Relaxed point defects in Ba3H2As4O14 (C2/c)

Each is one defect in a periodic cell, named by the atoms that it adds and removes. Nearby atoms may have rearranged, and its site needn't be the most stable one. Unless it was free, the lattice is the bulk crystal's, which may come from another functional.

One interstitial As atom (As25Ba18H12O84, charge +3), loosely relaxed in r2SCAN:
139
Lattice="-12.057 0 0.0506 -6.0285 12.5416 0.0253 4.0553 0 -13.8091" pbc="T T T"
O -6.459 2.112 -13.569
O -0.425 6.26 -13.554
O -6.727 6.794 -13.584
O -6.436 10.357 -13.618
As -2.013 2.298 -13.361
O 2.781 2.018 -13.254
As -1.888 10.758 -13.298
Ba 0.956 3.971 -13.136
O -3.231 6.18 -13.134
Ba -4.681 8.438 -13.071
O -9.212 10.318 -13.149
Ba -10.931 12.527 -13.066
As -8.193 6.307 -13.026
O -2.042 0.733 -12.378
O -7.97 4.71 -12.275
O -1.932 9.13 -12.323
O -1.673 3.509 -12.246
O -13.631 11.932 -12.103
O 0.712 0.609 -11.885
O -5.161 4.376 -11.893
O -11.205 8.833 -11.78
O -8.73 7.185 -11.525
As -0.79 0.422 -11.212
As -12.727 8.8 -11.161
As -6.619 4.392 -11.129
O -5.118 9.904 -10.773
O -5.012 1.523 -10.744
H -5.78 2.161 -10.655
H -5.849 10.612 -10.67
H -0.204 6.685 -10.575
O -10.997 5.704 -10.542
O -1.041 7.275 -10.463
Ba -3.021 4.971 -10.37
O -7.115 11.502 -10.429
Ba -8.998 0.946 -10.313
O -7.126 3.037 -10.307
O 1.175 3.005 -10.279
O -4.808 7.298 -10.257
Ba -8.991 9.704 -10.296
As -9.11 6.028 -10.193
O -10.925 11.458 -10.169
H -5.694 6.54 -10.146
H -0.234 2.179 -9.982
O -6.64 5.718 -10.03
O -1.026 1.575 -9.931
H -12.15 10.591 -9.914
O -12.899 9.879 -9.833
As -5.215 0.383 -9.45
As -5.254 8.756 -9.487
As -11.334 4.366 -9.406
O -0.802 4.584 -8.893
O -9.584 7.255 -8.909
O -6.783 8.771 -8.869
O -6.716 0.539 -8.775
O -4.295 3.51 -8.461
O -4.374 11.954 -8.512
O -3.951 0.722 -8.305
O -4.027 9.149 -8.34
O -10.136 4.72 -8.144
Ba -1.039 0.007 -7.577
Ba -6.927 4.028 -7.557
O -2.745 6.2 -7.506
Ba -13.342 8.443 -7.516
O -8.784 10.373 -7.51
O -8.751 2.059 -7.443
As -9.919 6.34 -7.385
As -4.08 10.761 -7.38
As -3.973 2.297 -7.345
O 0.487 2.2 -7.203
O -5.556 6.278 -7.084
O -11.574 10.374 -7.051
O -2.443 2.179 -6.706
O -11.365 6.734 -6.707
O -14.618 10.607 -6.674
O -8.512 6.182 -6.559
As -10.084 1.961 -6.427
As -4.034 6.084 -6.43
As -10.045 10.274 -6.396
O -5.26 2.178 -6.276
O -5.374 10.587 -6.336
Ba -0.992 4.328 -6.152
Ba -7.014 0.125 -6.12
Ba -6.972 8.459 -6.118
O -9.882 0.675 -5.372
O -10.121 3.493 -5.399
O -3.739 4.831 -5.357
O -4.037 7.642 -5.447
O -10.086 11.805 -5.411
O -9.701 9.008 -5.343
O -7.356 3.72 -4.915
O -13.364 7.887 -4.895
O -7.345 12.052 -4.908
As -2.819 7.997 -4.255
As -8.867 3.851 -4.244
As -8.852 12.176 -4.228
O -1.073 2.66 -3.908
H -1.823 2.004 -3.785
O -7.097 6.784 -3.847
O -13.107 10.974 -3.844
H -7.876 6.151 -3.743
H -13.871 10.335 -3.72
O -3.213 1.068 -3.494
O -9.272 5.293 -3.492
Ba -11.037 7.584 -3.461
O -6.819 1.076 -3.374
Ba -5.019 3.241 -3.438
O -15.268 9.431 -3.445
Ba -5.014 11.633 -3.445
O -12.821 5.294 -3.337
O -6.84 9.419 -3.335
H -8.224 2.005 -3.09
H -2.147 6.156 -3.128
H -8.22 10.325 -3.092
O -8.984 2.651 -2.981
O -2.925 6.789 -3.005
O -8.995 10.96 -2.983
As -1.176 3.852 -2.639
As -7.228 7.977 -2.585
As -13.236 12.183 -2.589
O -2.686 3.737 -1.959
O -8.744 7.845 -1.905
O -14.744 12.064 -1.912
O -0.223 0.652 -1.566
O -6.29 4.817 -1.485
O -12.361 8.997 -1.548
O -11.988 3.478 -1.429
O -6.011 7.627 -1.385
O -12 11.798 -1.415
Ba -3.038 0.095 -0.746
Ba -9.079 4.316 -0.732
Ba -15.089 8.442 -0.702
O -4.779 2.163 -0.618
As -12.017 10.236 -0.467
O -16.71 10.574 -0.483
As -12.021 1.914 -0.443
As -6.003 6.067 -0.407
O -7.593 2.175 -0.198
O -13.58 6.156 -0.164
O -7.47 10.604 -0.117

One interstitial As atom (As25Ba18H12O84, charge +2, atomic moments summing to 0.8 μB), loosely relaxed in r2SCAN:
139
Lattice="-12.057 0 0.0506 -6.0285 12.5416 0.0253 4.0553 0 -13.8091" pbc="T T T"
O -6.453 2.1 -13.592
O -0.421 6.233 -13.583
O -6.458 10.347 -13.623
As -2.022 2.303 -13.356
O 2.789 2.02 -13.251
As -1.9 10.729 -13.266
O -3.225 6.184 -13.162
As -8.137 6.268 -13.168
O -9.234 10.358 -13.194
Ba 0.969 3.973 -13.078
Ba -4.719 8.4 -13.095
Ba -10.958 12.519 -13.07
O -7.884 4.698 -12.354
O -2.045 0.766 -12.328
O -1.701 3.538 -12.262
O -1.951 9.125 -12.28
O -13.656 11.931 -12.093
O 0.721 0.724 -11.898
O -5.118 4.352 -11.881
O -8.576 7.253 -11.763
O -11.225 8.865 -11.784
As -0.759 0.512 -11.183
As -6.6 4.4 -11.162
As -12.731 8.788 -11.126
O -5.055 1.512 -10.75
O -5.024 9.951 -10.808
H -5.73 10.665 -10.673
H -5.807 2.169 -10.635
O -11.058 5.778 -10.578
H -0.155 6.66 -10.566
O -1.028 7.263 -10.45
Ba -8.903 9.778 -10.433
O -7.024 11.588 -10.39
Ba -9.018 0.995 -10.299
O -7.128 3.072 -10.307
Ba -2.997 5.012 -10.339
As -9.091 6.226 -10.256
O -4.772 7.327 -10.318
O 1.183 3.099 -10.219
H -5.755 6.47 -10.177
O -10.923 11.446 -10.191
O -6.586 5.72 -10.04
O -0.991 1.667 -9.905
H -0.191 2.278 -9.949
H -12.149 10.558 -9.871
O -12.894 9.854 -9.784
As -5.246 0.359 -9.468
As -5.179 8.776 -9.536
As -11.295 4.499 -9.369
O -9.42 7.523 -9.225
O -0.78 4.659 -8.853
O -6.7 8.864 -8.901
O -6.755 0.496 -8.804
O -4.301 3.514 -8.463
O -4.301 11.939 -8.484
O -3.947 9.135 -8.373
O -3.997 0.711 -8.315
O -10.124 4.894 -8.141
Ba -7.022 4.097 -7.556
Ba -7.046 12.524 -7.567
O -2.754 6.196 -7.455
O -8.771 10.399 -7.507
O -8.762 2.06 -7.433
As -4.016 2.285 -7.355
Ba -13.256 8.357 -7.449
As -4.034 10.712 -7.378
O 0.479 2.142 -7.149
O -5.559 6.271 -7.078
As -10.042 6.516 -7.135
O -11.573 10.385 -7.09
O -2.497 2.122 -6.699
O -14.586 10.528 -6.64
As -10.078 1.932 -6.398
As -4.052 6.076 -6.392
O -8.566 6.159 -6.433
As -10.05 10.267 -6.424
O -5.346 10.545 -6.352
O -5.316 2.186 -6.3
O -11.425 6.414 -6.151
Ba -7.008 8.436 -6.19
Ba -7.029 0.105 -6.14
Ba -1.017 4.247 -6.141
O -9.837 0.644 -5.35
O -10.131 3.452 -5.368
O -4.083 7.633 -5.41
O -9.756 8.961 -5.401
O -10.106 11.772 -5.396
O -3.779 4.817 -5.324
O -7.362 3.708 -4.908
O -7.356 12.05 -4.921
O -13.415 7.942 -4.832
As -8.872 3.84 -4.233
As -2.875 8.004 -4.212
As -8.86 12.158 -4.232
O -1.103 2.637 -3.877
O -7.078 6.771 -3.876
O -13.155 10.97 -3.854
H -1.852 1.982 -3.756
H -7.857 6.143 -3.776
H -13.909 10.327 -3.713
O -3.234 1.043 -3.491
O -9.272 5.272 -3.463
Ba -11.065 7.484 -3.457
O -6.82 1.07 -3.392
Ba -5.035 3.231 -3.434
O -15.338 9.424 -3.383
O -6.837 9.408 -3.371
Ba -5.028 11.613 -3.446
O -12.889 5.275 -3.325
H -8.225 1.994 -3.085
H -2.199 6.147 -3.111
H -8.203 10.306 -3.105
O -8.982 2.638 -2.968
O -2.98 6.775 -2.981
O -8.976 10.942 -2.985
As -1.218 3.836 -2.612
As -7.218 7.966 -2.618
As -13.252 12.185 -2.603
O -2.718 3.68 -1.921
O -8.733 7.844 -1.937
O -14.753 12.083 -1.909
O -0.239 0.648 -1.567
O -12.38 8.982 -1.554
O -6.305 4.806 -1.51
O -11.994 11.788 -1.455
O -11.995 3.468 -1.438
O -6.001 7.615 -1.417
Ba -3.033 0.092 -0.738
Ba -9.078 4.31 -0.734
Ba -15.076 8.403 -0.662
O -4.784 2.155 -0.604
As -12.03 10.237 -0.498
O -16.72 10.544 -0.45
As -12.023 1.913 -0.45
As -6 6.054 -0.434
O -13.553 6.056 -0.264
O -7.594 2.152 -0.204
O -7.478 10.577 -0.103
O -10.741 6.678 -0.035

O in place of one Ba atom (As24Ba17H12O85, charge -2), loosely relaxed in r2SCAN:
138
Lattice="-12.057 0 0.0506 -6.0285 12.5416 0.0253 4.0553 0 -13.8091" pbc="T T T"
O -6.463 2.024 -13.679
O -0.428 6.253 -13.64
O -6.462 10.389 -13.649
O 2.772 1.994 -13.29
As -1.944 2.321 -13.25
O -9.273 10.374 -13.258
As -1.937 10.653 -13.332
O -3.244 6.197 -13.241
As -7.986 6.473 -13.202
Ba 1.105 4.134 -13.078
Ba -4.946 8.274 -13.051
Ba -10.934 12.489 -13.037
O -1.999 0.765 -12.266
O -1.966 9.108 -12.341
O -1.663 3.577 -12.178
O -8.038 4.928 -12.245
O -13.676 11.904 -12.212
O -7.715 7.742 -12.138
O 0.749 0.391 -11.86
O -11.281 8.805 -11.811
O -5.317 4.679 -11.739
As -0.744 0.33 -11.139
As -12.788 8.724 -11.121
As -6.82 4.484 -11.049
O -5.028 1.576 -10.774
O -5.098 9.835 -10.783
H -5.864 2.178 -10.702
O -11.104 5.735 -10.74
O -7.188 2.934 -10.579
H -11.855 6.387 -10.611
H -5.808 10.52 -10.621
Ba -8.973 0.928 -10.393
O -1.169 7.313 -10.398
O -7.214 11.454 -10.355
O 1.28 3.124 -10.294
Ba -3.009 5.124 -10.275
O -4.781 7.231 -10.288
Ba -9.009 9.299 -10.26
O -10.758 11.482 -10.27
H -0.032 2.197 -10.03
H -12.114 10.599 -10.017
O -0.785 1.536 -9.884
O -12.882 9.95 -9.889
O -7.051 5.595 -9.752
H -6.281 6.211 -9.756
As -5.138 0.374 -9.519
As -11.212 4.543 -9.463
As -5.199 8.639 -9.509
O -6.669 0.4 -8.89
O -0.693 4.593 -8.896
O -6.713 8.779 -8.849
O -4.434 11.764 -8.662
O -10.348 7.741 -8.456
O -4.004 3.55 -8.401
O -3.918 0.747 -8.344
O -10.038 4.953 -8.268
O -3.969 9.052 -8.346
O -9.129 1.148 -7.707
Ba -13.068 8.369 -7.56
Ba -7.008 12.503 -7.559
O -2.661 6.244 -7.492
As -4.018 10.668 -7.465
O -8.701 10.373 -7.411
As -3.905 2.304 -7.311
As -10.067 6.518 -7.326
O -5.481 6.365 -7.212
O -8.551 2.46 -7.065
O 0.516 2.151 -6.978
O -11.517 10.48 -7.017
O -14.535 10.595 -6.787
O -2.389 2.053 -6.644
As -4.017 6.096 -6.504
O -8.633 6.449 -6.525
As -10.003 10.295 -6.35
O -11.426 6.432 -6.324
O -5.265 10.581 -6.338
Ba -6.97 0.222 -6.216
As -10.038 1.967 -6.24
O -5.135 2.13 -6.202
Ba -0.98 4.291 -6.218
Ba -6.948 8.371 -6.18
O -4.028 7.66 -5.45
O -3.709 4.886 -5.378
O -10.012 11.862 -5.393
O -10.161 3.511 -5.207
O -9.751 9.079 -5.23
O -9.72 0.774 -5.107
O -13.344 7.977 -4.88
O -7.267 12.144 -4.883
O -7.326 3.77 -4.83
As -2.812 8.043 -4.284
As -8.822 3.9 -4.166
As -8.786 12.249 -4.229
O -1.112 2.698 -3.904
O -13.15 11.06 -3.907
H -1.861 2.036 -3.768
O -7.115 6.833 -3.844
H -13.887 10.393 -3.766
H -7.887 6.186 -3.709
Ba -5.021 3.313 -3.597
O -3.18 1.122 -3.471
Ba -11.004 7.422 -3.476
O -15.264 9.47 -3.451
Ba -4.972 11.614 -3.455
O -6.762 1.132 -3.362
O -9.209 5.331 -3.371
O -6.793 9.47 -3.374
O -12.84 5.316 -3.334
H -2.15 6.2 -3.138
H -8.149 10.382 -3.11
H -8.195 2.065 -3.004
O -2.919 6.839 -3.021
O -8.901 11.038 -2.977
O -8.935 2.713 -2.867
As -1.21 3.884 -2.638
As -7.22 8.048 -2.608
As -13.223 12.236 -2.62
O -2.721 3.806 -1.96
O -8.729 7.984 -1.923
O -14.718 12.123 -1.908
O -0.303 0.647 -1.641
O -6.279 4.825 -1.569
O -12.336 8.999 -1.596
O -5.976 7.645 -1.455
O -11.973 11.794 -1.483
O -12.03 3.467 -1.432
Ba -3.053 0.07 -0.725
Ba -15.072 8.43 -0.679
Ba -9.067 4.27 -0.612
O -16.769 10.531 -0.551
As -12.05 1.884 -0.501
O -4.692 2.178 -0.48
As -6.002 6.075 -0.491
O -10.748 6.373 -0.462
As -12.034 10.239 -0.51
O -7.518 2.15 -0.103
O -13.553 6.326 -0.085
O -7.527 10.495 -0.146

O in place of one Ba atom (As24Ba17H12O85, charge -4), loosely relaxed in r2SCAN:
138
Lattice="-12.057 0 0.0506 -6.0285 12.5416 0.0253 4.0553 0 -13.8091" pbc="T T T"
O -6.504 2.01 -13.675
O -0.492 6.184 -13.688
O -6.498 10.405 -13.666
O 2.715 2.01 -13.354
O -9.31 10.388 -13.273
As -1.994 10.631 -13.323
As -1.995 2.313 -13.233
O -3.327 6.177 -13.225
As -7.991 6.512 -13.184
Ba 1.095 4.133 -13.076
Ba -4.944 8.323 -13.048
Ba -11.031 12.441 -12.984
O -1.977 9.092 -12.36
O -1.994 0.732 -12.298
O -8.007 4.95 -12.289
O -13.789 11.926 -12.247
O -1.746 3.561 -12.145
O -7.741 7.787 -12.122
O 0.753 0.362 -11.857
O -11.305 8.801 -11.845
O -5.377 4.322 -11.541
As -0.748 0.309 -11.154
As -12.797 8.745 -11.075
As -6.954 4.416 -10.965
O -4.839 1.504 -10.862
H -5.178 2.421 -10.839
O -11.151 5.754 -10.786
O -5.107 9.875 -10.756
H 0.077 6.389 -10.734
H -5.869 10.523 -10.628
O -7.644 3.026 -10.463
O -1.142 7.211 -10.529
O -7.226 11.412 -10.406
O 1.183 3.108 -10.347
O -4.794 7.258 -10.265
Ba -9.002 0.879 -10.178
Ba -9.126 9.328 -10.209
O -10.826 11.608 -10.235
H -0.057 2.184 -10.051
Ba -3.064 5.086 -10.105
H -11.654 11.064 -10.058
O -0.805 1.503 -9.899
H -6.266 6.259 -9.876
O -12.871 9.887 -9.863
O -7.064 5.68 -9.792
As -11.243 4.555 -9.529
As -5.223 8.673 -9.49
As -5.213 0.653 -9.326
O -6.778 0.082 -9.031
O -0.708 4.62 -8.93
O -6.745 8.798 -8.843
O -4.427 11.844 -8.485
O -5.466 2.163 -8.396
O -10.396 7.704 -8.436
O -3.782 0.509 -8.303
O -10.047 4.931 -8.34
O -4.001 9.085 -8.323
O -3.399 3.659 -7.923
Ba -13.088 8.402 -7.601
Ba -7.131 12.426 -7.583
O -8.867 1.918 -7.504
O -2.69 6.337 -7.446
As -4.046 10.667 -7.357
As -10.141 6.45 -7.331
O -8.756 10.248 -7.338
As -3.974 2.194 -7.246
O -5.496 6.3 -7.126
O 0.424 2.013 -7.035
O -11.57 10.439 -6.903
O -14.562 10.594 -6.69
O -8.71 6.403 -6.516
O -2.493 1.726 -6.443
As -10.088 1.895 -6.373
Ba -1.189 4.1 -6.358
As -4.011 6.123 -6.427
O -11.509 6.326 -6.352
Ba -6.952 0.411 -6.328
As -10.051 10.258 -6.262
O -5.308 10.503 -6.26
Ba -6.995 8.312 -6.184
O -4.998 2.14 -5.883
O -10.114 3.458 -5.398
O -4.056 7.724 -5.423
O -10.04 11.843 -5.357
O -9.775 0.7 -5.224
O -3.664 5.02 -5.211
O -9.786 9.053 -5.125
O -7.339 3.696 -4.871
O -13.36 8.045 -4.87
O -7.254 12.104 -4.875
As -8.855 3.858 -4.266
As -2.827 8.098 -4.27
As -8.781 12.318 -4.266
O -1.127 2.723 -3.906
O -13.185 11.155 -3.948
H -1.89 2.066 -3.777
O -7.186 6.797 -3.838
H -13.903 10.47 -3.829
H -7.977 6.16 -3.726
Ba -5.017 3.314 -3.575
O -9.275 5.291 -3.485
Ba -11.07 7.388 -3.491
Ba -4.998 11.604 -3.474
O -3.149 1.157 -3.433
O -6.813 9.429 -3.389
O -15.279 9.516 -3.422
O -6.83 1.199 -3.302
O -12.866 5.348 -3.316
H -2.179 6.234 -3.137
H -8.207 10.422 -3.133
H -8.274 2.068 -3.025
O -2.921 6.898 -2.999
O -8.912 11.109 -2.987
O -9.04 2.703 -2.941
As -1.222 3.906 -2.643
As -7.279 8.028 -2.615
As -13.276 12.275 -2.617
O -2.724 3.817 -1.943
O -8.792 7.972 -1.934
O -14.763 12.135 -1.893
O -0.312 0.65 -1.677
O -6.42 4.799 -1.562
O -12.367 9.009 -1.607
O -12.023 3.468 -1.459
O -12.011 11.804 -1.502
O -6.055 7.612 -1.443
Ba -3.065 0.084 -0.722
Ba -9.138 4.227 -0.591
Ba -15.133 8.425 -0.649
O -16.826 10.529 -0.554
As -12.082 1.878 -0.524
O -4.74 2.206 -0.47
As -6.091 6.039 -0.485
As -12.073 10.255 -0.526
O -10.729 6.41 -0.423
O -7.574 10.467 -0.179
O -7.57 2.125 -0.083
O -13.549 6.352 -0.087

O in place of one Ba atom (As24Ba17H12O85, charge -1, atomic moments summing to 0.8 μB), loosely relaxed in r2SCAN:
138
Lattice="-12.057 0 0.0506 -6.0285 12.5416 0.0253 4.0553 0 -13.8091" pbc="T T T"
O -6.454 1.995 -13.697
O -0.424 6.212 -13.66
O -6.45 10.385 -13.636
As -1.928 10.624 -13.37
O 2.791 1.965 -13.308
As -1.939 2.316 -13.255
O -3.24 6.174 -13.24
As -7.976 6.451 -13.202
O -9.266 10.346 -13.234
Ba 1.114 4.111 -13.082
Ba -4.937 8.266 -13.042
Ba -10.916 12.468 -13.03
O -1.958 9.087 -12.374
O -1.99 0.765 -12.266
O -13.651 11.875 -12.253
O -1.655 3.572 -12.184
O -8.032 4.917 -12.227
O -7.704 7.729 -12.15
O 0.757 0.426 -11.864
O -11.279 8.781 -11.82
O -5.313 4.692 -11.713
As -0.734 0.348 -11.138
As -12.79 8.704 -11.143
As -6.816 4.495 -11.023
O -5.073 1.533 -10.755
O -11.13 5.718 -10.756
O -5.056 9.91 -10.789
H -5.888 2.161 -10.655
H -5.809 10.558 -10.66
H -11.883 6.371 -10.632
Ba -8.926 0.889 -10.52
O -7.183 2.944 -10.546
O -1.176 7.298 -10.414
O -7.192 11.464 -10.36
Ba -3.01 5.133 -10.287
O -4.749 7.291 -10.257
Ba -9 9.269 -10.277
O -10.702 11.447 -10.291
O 1.297 3.111 -10.244
H -0.021 2.199 -10.013
H -12.126 10.568 -10.035
O -0.78 1.542 -9.873
O -12.897 9.934 -9.915
O -7.05 5.612 -9.731
H -6.278 6.225 -9.721
As -5.144 0.306 -9.524
As -11.219 4.549 -9.46
As -5.168 8.716 -9.512
O -6.674 0.229 -8.894
O -0.696 4.576 -8.881
O -6.678 8.866 -8.843
O -4.285 12.001 -8.506
O -3.998 3.535 -8.418
O -10.368 7.771 -8.431
O -3.933 9.185 -8.372
O -3.957 0.712 -8.327
O -10.046 4.999 -8.283
O -8.397 1.693 -7.856
Ba -13.104 8.361 -7.579
Ba -7.099 12.447 -7.595
O -2.719 6.262 -7.503
O -9.081 2.697 -7.351
O -8.721 10.33 -7.407
As -3.983 10.757 -7.42
As -3.942 2.289 -7.327
As -10.098 6.538 -7.312
O -5.533 6.392 -7.225
O -11.525 10.414 -6.968
O 0.362 2.062 -6.815
O -14.524 10.613 -6.696
O -2.439 2.031 -6.632
As -4.075 6.126 -6.512
O -8.675 6.456 -6.489
O -11.465 6.414 -6.326
As -10 10.25 -6.325
O -5.271 10.636 -6.346
Ba -6.822 0.097 -6.162
O -5.194 2.146 -6.235
Ba -1.125 4.36 -6.235
Ba -6.962 8.393 -6.186
As -10.233 2.072 -6.025
O -4.061 7.675 -5.452
O -3.77 4.904 -5.395
O -10.002 11.847 -5.41
O -9.567 0.767 -5.257
O -9.721 9.066 -5.182
O -10.235 3.549 -5.075
O -7.38 3.689 -4.931
O -13.366 7.937 -4.892
O -7.259 12.134 -4.89
As -2.829 8.024 -4.287
As -8.78 12.251 -4.242
As -8.78 3.902 -4.105
O -1.084 2.698 -3.935
O -7.076 6.852 -3.852
O -13.134 11.02 -3.861
H -1.833 2.036 -3.813
H -7.834 6.207 -3.72
H -13.883 10.361 -3.733
Ba -5.013 3.302 -3.586
O -3.18 1.131 -3.502
O -6.772 1.104 -3.359
Ba -11.019 7.416 -3.449
O -15.258 9.452 -3.444
O -6.789 9.476 -3.359
Ba -4.99 11.538 -3.418
O -12.85 5.31 -3.342
O -9.166 5.323 -3.326
H -2.17 6.183 -3.144
H -8.174 10.385 -3.104
H -8.136 2.033 -3.01
O -2.948 6.813 -3.034
O -8.916 11.049 -2.984
O -8.895 2.674 -2.865
As -1.201 3.87 -2.651
As -7.209 8.051 -2.596
As -13.227 12.214 -2.591
O -2.712 3.766 -1.978
O -8.724 7.968 -1.929
O -14.739 12.125 -1.917
O -0.295 0.637 -1.68
O -6.304 4.821 -1.594
O -12.324 8.992 -1.583
O -12.016 3.449 -1.453
O -5.974 7.639 -1.441
O -11.989 11.795 -1.442
Ba -3.058 0.065 -0.732
Ba -15.063 8.396 -0.673
Ba -9.068 4.252 -0.563
O -16.768 10.501 -0.598
As -12.038 1.862 -0.529
O -4.694 2.177 -0.495
As -6.005 6.056 -0.5
O -10.741 6.349 -0.466
As -12.025 10.221 -0.483
O -7.525 10.483 -0.173
O -7.514 2.136 -0.103
O -13.541 6.293 -0.088

O in place of one Ba atom (As24Ba17H12O85, charge -3, atomic moments summing to 0.9 μB), loosely relaxed in r2SCAN:
138
Lattice="-12.057 0 0.0506 -6.0285 12.5416 0.0253 4.0553 0 -13.8091" pbc="T T T"
O -6.504 1.995 -13.689
O -0.489 6.171 -13.654
O -6.5 10.388 -13.658
O 2.713 1.998 -13.349
As -2 2.305 -13.256
O -9.306 10.36 -13.259
As -1.99 10.649 -13.309
O -3.312 6.154 -13.176
As -7.96 6.5 -13.188
Ba 1.108 4.12 -13.062
Ba -4.934 8.33 -13.06
Ba -11.018 12.43 -13.029
O -2.007 0.729 -12.311
O -7.902 4.922 -12.33
O -1.99 9.143 -12.295
O -1.747 3.554 -12.166
O -13.784 11.958 -12.247
O -7.712 7.764 -12.111
O 0.723 0.382 -11.822
O -11.312 8.864 -11.821
O -5.335 4.192 -11.492
As -0.787 0.327 -11.136
O -4.783 1.565 -10.967
H -5.019 2.533 -10.994
As -6.926 4.368 -10.953
As -12.792 8.831 -11.029
O -11.135 5.767 -10.766
O -5.132 9.881 -10.758
H -11.911 6.432 -10.645
H -5.883 10.534 -10.621
O -7.721 3.033 -10.467
O -1.124 7.314 -10.44
O -7.26 11.437 -10.37
O 1.139 3.121 -10.323
Ba -2.992 5.195 -10.263
O -4.802 7.264 -10.297
Ba -9.063 0.896 -10.178
Ba -9.102 9.323 -10.223
O -10.86 11.71 -10.226
H -0.131 2.209 -10.029
H -11.672 11.112 -10.022
O -0.87 1.522 -9.879
H -6.239 6.236 -9.898
O -7.028 5.649 -9.8
O -12.829 9.991 -9.823
As -11.259 4.57 -9.503
As -5.241 8.666 -9.505
As -5.179 0.774 -9.438
O -6.731 0.345 -8.953
O -0.727 4.669 -8.908
O -6.759 8.781 -8.846
O -5.404 2.418 -8.597
O -4.467 11.831 -8.48
O -10.357 7.72 -8.407
O -3.843 0.615 -8.287
O -10.064 4.932 -8.31
O -4.018 9.073 -8.336
O -3.52 3.585 -8.156
Ba -13.088 8.388 -7.6
O -8.875 1.868 -7.489
O -2.694 6.296 -7.467
Ba -7.132 12.453 -7.535
O -8.775 10.296 -7.361
As -4.075 10.644 -7.366
As -3.963 2.18 -7.252
As -10.118 6.461 -7.306
O -5.498 6.34 -7.164
O 0.415 2.039 -7.018
O -11.586 10.446 -6.903
O -14.584 10.578 -6.71
O -2.466 1.879 -6.48
As -4.026 6.127 -6.452
O -8.697 6.374 -6.478
As -10.096 1.895 -6.359
Ba -1.111 4.184 -6.298
O -11.493 6.356 -6.331
As -10.061 10.26 -6.274
O -5.328 10.491 -6.26
Ba -7.003 0.296 -6.246
Ba -7.024 8.316 -6.173
O -5.081 2.086 -5.998
O -10.103 3.462 -5.396
O -4.06 7.69 -5.413
O -3.701 4.946 -5.302
O -10.042 11.828 -5.336
O -9.804 0.687 -5.215
O -9.784 9.038 -5.161
O -7.324 3.678 -4.875
O -13.364 8.007 -4.878
O -7.285 12.091 -4.851
As -8.838 3.853 -4.266
As -2.823 8.062 -4.262
As -8.801 12.241 -4.201
O -1.145 2.694 -3.917
O -13.179 11.086 -3.921
H -1.888 2.027 -3.778
O -7.144 6.781 -3.829
H -13.904 10.408 -3.78
H -7.938 6.146 -3.726
Ba -5.021 3.275 -3.583
O -9.25 5.287 -3.487
Ba -11.056 7.384 -3.476
Ba -5.005 11.58 -3.456
O -3.184 1.102 -3.414
O -6.812 9.418 -3.358
O -15.28 9.477 -3.413
O -6.816 1.148 -3.345
O -12.862 5.308 -3.344
H -2.168 6.2 -3.142
H -8.181 10.365 -3.075
H -8.275 2.045 -3.039
O -2.918 6.855 -3.001
O -9.024 2.694 -2.947
O -8.92 11.029 -2.941
As -1.229 3.875 -2.649
As -7.262 8.002 -2.599
As -13.264 12.243 -2.618
O -2.732 3.813 -1.951
O -8.78 7.937 -1.933
O -14.761 12.124 -1.912
O -0.328 0.626 -1.67
O -12.371 8.992 -1.604
O -12.033 3.443 -1.466
O -6.416 4.788 -1.539
O -12.013 11.79 -1.486
O -6.056 7.597 -1.404
Ba -3.078 0.07 -0.695
Ba -9.161 4.214 -0.611
Ba -15.135 8.403 -0.633
As -12.087 1.856 -0.521
O -4.739 2.201 -0.485
As -6.086 6.019 -0.454
O -10.721 6.432 -0.458
As -12.074 10.232 -0.517
O -16.82 10.517 -0.534
O -7.568 10.468 -0.163
O -7.572 2.123 -0.113
O -13.538 6.338 -0.051
